Relaxed surfaces of NiLiMo2N4 (Pbcm)

Miller indices refer to the conventional cell with roughly a = 5.7 Å, b = 4.9 Å, c = 10.2 Å. A slab's termination, or an adsorbate's site, needn't be the most stable one. Unless it was free, the lattice is the bulk crystal's, which may come from another functional.

A (102) slab (16 Li, 32 Mo, 64 N and 16 Ni atoms), relaxed in PBEsol:
128
Lattice="4.9411 0 0 0 15.3435 0 0 0 28.9616" pbc="T T F"
N 0.734 5.802 7.11
N 1.737 13.473 7.11
Li 4.145 1.453 7.345
N 3.103 3.741 7.287
Li 3.268 9.126 7.345
N 4.308 11.411 7.287
Mo 3.829 5.504 7.37
Mo 3.583 13.175 7.369
N 2.901 7.165 7.61
N 4.511 14.837 7.609
N 0.656 2.582 8.244
N 1.815 10.253 8.244
Mo 1.445 4.377 8.314
Ni 1.217 7.12 8.337
Mo 1.025 12.048 8.314
Ni 1.253 14.791 8.337
N 3.158 1.367 9.24
Mo 3.953 3.331 9.205
N 4.254 9.038 9.24
Mo 3.458 11.003 9.205
N 3.078 5.224 9.253
Ni 3.703 7.134 9.287
N 4.334 12.896 9.252
Ni 3.708 14.806 9.286
N 0.693 0.297 10.129
Mo 1.466 2.184 10.091
N 1.777 7.969 10.129
Mo 1.005 9.856 10.092
N 0.634 4.117 10.177
N 1.837 11.789 10.176
Li 1.165 5.978 10.405
Li 1.303 13.65 10.405
Mo 3.941 1.201 11.12
N 3.098 3.05 11.112
Mo 3.471 8.873 11.12
N 4.314 10.722 11.112
Li 3.689 5.04 11.165
N 4.334 6.997 11.154
Li 3.722 12.712 11.165
N 3.077 14.669 11.154
N 0.669 2.064 11.976
N 1.802 9.736 11.976
Mo 1.46 0.162 12.088
Ni 1.291 3.929 12.083
Mo 1.01 7.834 12.088
Ni 1.179 11.601 12.083
N 1.886 5.895 12.166
N 0.585 13.566 12.166
N 3.092 1.048 12.987
Ni 3.68 2.965 13.027
N 4.319 8.72 12.987
Ni 3.732 10.637 13.027
N 4.318 4.852 13.101
Mo 3.498 6.79 13.067
N 3.094 12.524 13.101
Mo 3.914 14.462 13.067
Li 1.223 1.87 14.014
N 1.86 3.851 13.983
Mo 1.043 5.724 14.001
N 1.861 7.609 14.011
Li 1.248 9.542 14.014
N 0.61 11.523 13.983
Mo 1.427 13.396 14.001
N 0.609 15.28 14.01
Li 3.718 0.873 14.948
Li 3.693 8.545 14.948
N 4.332 2.807 14.951
Mo 3.514 4.691 14.96
N 4.331 6.564 14.978
N 3.08 10.478 14.951
Mo 3.898 12.363 14.96
N 3.081 14.236 14.978
Mo 1.027 3.625 15.895
N 1.848 5.563 15.86
Ni 1.209 7.45 15.934
Mo 1.444 11.297 15.895
N 0.623 13.235 15.86
Ni 1.261 15.122 15.935
N 1.849 1.695 15.975
N 0.622 9.367 15.975
N 4.356 4.52 16.796
N 3.056 12.192 16.796
Mo 3.481 2.581 16.874
Ni 3.762 6.486 16.879
Mo 3.931 10.253 16.873
Ni 3.65 14.158 16.878
N 4.272 0.679 16.986
N 3.139 8.351 16.986
Mo 1 1.542 17.842
N 1.864 3.418 17.807
Li 1.219 5.375 17.797
N 0.627 7.365 17.849
Mo 1.47 9.214 17.841
N 0.607 11.09 17.807
Li 1.252 13.046 17.797
N 1.843 15.037 17.849
Li 3.638 4.437 18.557
Li 3.776 12.109 18.557
N 4.248 2.446 18.832
N 3.104 6.298 18.786
N 3.164 10.118 18.832
N 4.307 13.97 18.785
Mo 3.475 0.559 18.87
Mo 3.936 8.231 18.87
N 1.783 1.377 19.722
Ni 1.233 3.281 19.675
N 0.607 5.191 19.709
N 0.687 9.049 19.721
Ni 1.238 10.953 19.674
N 1.863 12.862 19.709
Mo 1.483 7.084 19.757
Mo 0.988 14.756 19.757
Ni 3.688 3.296 20.625
Mo 3.916 6.039 20.648
Ni 3.724 10.966 20.625
Mo 3.496 13.71 20.647
N 4.286 0.161 20.718
N 3.126 7.834 20.718
N 0.43 3.25 21.353
N 2.04 10.922 21.352
Li 0.796 1.29 21.617
Mo 1.358 4.912 21.593
Li 1.673 8.96 21.616
Mo 1.112 12.583 21.592
N 0.633 6.676 21.675
N 1.838 14.346 21.675
N 3.204 4.614 21.851
N 4.207 12.285 21.851

A (100) slab (8 Li, 16 Mo, 32 N and 8 Ni atoms), relaxed in PBEsol:
64
Lattice="4.9411 0 0 0 10.3216 0 0 0 24.5718" pbc="T T F"
Mo 3.662 2.58 7.323
Mo 3.75 7.741 7.323
N 0.107 1.281 7.443
N 0.107 3.88 7.443
N 2.363 6.442 7.443
N 2.363 9.04 7.443
Ni 3.706 0 7.698
Ni 3.706 5.161 7.698
Li 1.235 0 8.67
N 2.75 1.366 8.654
Mo 1.077 2.58 8.72
N 2.75 3.795 8.654
Li 1.235 5.161 8.67
N 4.662 6.527 8.654
Mo 1.393 7.741 8.72
N 4.662 8.955 8.654
Li 3.706 0 10.224
N 0.333 1.328 10.17
Mo 3.613 2.58 10.151
N 0.333 3.833 10.17
Li 3.706 5.161 10.224
N 2.138 6.489 10.17
Mo 3.798 7.741 10.151
N 2.138 8.994 10.17
Ni 1.235 0 11.544
Ni 1.235 5.161 11.544
N 2.801 1.306 11.585
Mo 1.143 2.58 11.572
N 2.801 3.855 11.585
N 4.611 6.466 11.585
Mo 1.328 7.741 11.572
N 4.611 9.016 11.585
Ni 3.706 0 13.025
N 0.33 1.306 12.985
Mo 3.613 2.58 12.998
N 0.33 3.855 12.985
Ni 3.706 5.161 13.025
N 2.14 6.466 12.985
Mo 3.799 7.741 12.998
N 2.14 9.016 12.985
Li 1.235 0 14.346
Li 1.235 5.161 14.346
N 2.803 1.328 14.4
Mo 1.143 2.58 14.419
N 2.803 3.833 14.4
N 4.608 6.489 14.4
Mo 1.328 7.741 14.419
N 4.608 8.994 14.4
Mo 3.548 2.58 15.85
Mo 3.864 7.741 15.85
Li 3.706 0 15.9
N 0.279 1.366 15.916
N 0.279 3.795 15.916
Li 3.706 5.161 15.9
N 2.191 6.527 15.916
N 2.191 8.956 15.916
Ni 1.235 0 16.872
Ni 1.235 5.161 16.872
N 2.578 1.281 17.127
N 2.578 3.879 17.127
N 4.834 6.442 17.127
N 4.834 9.04 17.127
Mo 1.191 2.58 17.247
Mo 1.279 7.741 17.247

A (001) slab (16 Li, 32 Mo, 64 N and 16 Ni atoms, net moment 0.2 μB), relaxed in PBEsol:
128
Lattice="9.8822 0 0 4.9411 11.3529 0 0 0 24.9016" pbc="T T F"
Li 3.92 7.946 7.441
Ni 1.196 0.691 7.602
Li 4.585 0.786 7.605
Li 9.511 3.522 7.603
Ni 3.655 5 7.629
Ni 11.344 6.282 7.611
Li 9.502 9.101 7.628
Ni 13.8 10.797 7.617
N 2.998 6.446 8.621
N 10.34 10.614 8.639
N 2.882 0.734 8.669
N 7.95 0.675 8.73
N 5.388 2.129 8.685
N 10.388 2.111 8.7
N 7.902 3.523 8.707
N 2.962 3.602 8.738
N 5.287 4.943 8.691
N 10.413 4.99 8.685
N 7.887 6.393 8.747
N 10.408 7.728 8.674
N 5.371 7.831 8.71
N 7.882 9.208 8.699
N 12.887 9.289 8.699
N 5.437 10.664 8.651
Mo 6.23 0.701 9.832
Mo 6.225 6.394 9.81
Mo 3.785 2.139 9.928
Mo 6.259 3.531 9.858
Mo 8.693 4.973 9.865
Mo 8.72 7.793 9.922
Mo 6.271 9.214 9.901
Mo 11.213 9.232 9.908
Mo 8.693 10.63 9.875
Mo 1.313 0.733 10.017
Mo 8.727 2.126 9.952
Mo 11.216 3.568 9.957
Mo 3.768 4.968 10.042
Mo 11.187 6.392 10.009
Mo 3.804 7.835 9.99
Mo 13.658 10.653 10.039
N 2.979 0.67 11.214
N 7.862 0.692 11.249
N 5.456 2.09 11.151
N 10.372 2.111 11.228
N 2.964 3.578 11.249
N 7.904 3.597 11.171
N 5.461 5.018 11.182
N 10.338 5.005 11.24
N 7.884 6.333 11.208
N 5.472 7.751 11.187
N 10.374 7.786 11.194
N 7.921 9.265 11.18
N 12.833 9.264 11.236
N 5.441 10.672 11.249
N 10.369 10.687 11.166
N 2.955 6.378 11.28
Ni 6.203 0.72 12.437
Li 6.192 3.521 12.441
Ni 6.229 6.375 12.437
Li 3.708 2.18 12.519
Li 8.652 2.189 12.514
Li 11.129 3.507 12.529
Ni 8.67 4.973 12.465
Ni 11.109 6.395 12.548
Li 8.655 7.856 12.489
Li 6.192 9.188 12.474
Li 11.129 9.178 12.49
Ni 8.678 10.659 12.454
Ni 1.22 0.713 12.556
Ni 3.671 4.998 12.583
Li 3.702 7.85 12.568
Ni 13.565 10.65 12.577
N 6.941 4.995 13.737
N 4.455 0.699 13.758
N 9.41 0.676 13.839
N 1.968 2.098 13.84
N 6.937 2.104 13.768
N 4.418 3.622 13.827
N 9.405 3.588 13.815
N 11.895 5.037 13.809
N 4.439 6.353 13.842
N 9.439 6.365 13.777
N 6.933 7.785 13.765
N 11.876 7.769 13.841
N 9.407 9.253 13.784
N 6.917 10.709 13.784
N 11.918 10.677 13.769
N 4.431 9.287 13.851
Mo 6.119 0.716 14.974
Mo 6.09 3.532 15.016
Mo 8.594 4.98 15.006
Mo 6.133 6.404 14.986
Mo 6.11 9.239 15.032
Mo 8.588 10.632 14.989
Mo 8.562 2.143 15.087
Mo 3.619 2.152 15.105
Mo 11.056 3.575 15.095
Mo 11.084 6.395 15.144
Mo 8.559 7.805 15.062
Mo 11.053 9.241 15.058
Mo 1.195 0.728 15.157
Mo 3.672 4.976 15.213
Mo 3.641 7.834 15.156
Mo 13.556 10.669 15.199
N 4.461 0.694 16.347
N 9.42 0.774 16.32
N 6.888 2.088 16.305
N 2.011 2.156 16.315
N 4.525 3.533 16.3
N 9.37 3.631 16.339
N 11.892 4.974 16.269
N 4.614 6.423 16.333
N 9.361 6.384 16.332
N 6.925 7.811 16.322
N 11.886 7.846 16.302
N 4.541 9.244 16.319
N 9.396 9.26 16.311
N 7.01 10.605 16.333
N 11.827 10.693 16.286
N 6.9 4.919 16.379
Ni 5.975 0.56 17.405
Li 10.264 2.196 17.398
Ni 8.432 5.092 17.412
Ni 6.256 6.357 17.389
Li 10.277 7.849 17.408
Ni 8.715 10.668 17.414
Li 5.98 3.425 17.564
Li 6.039 9.29 17.551
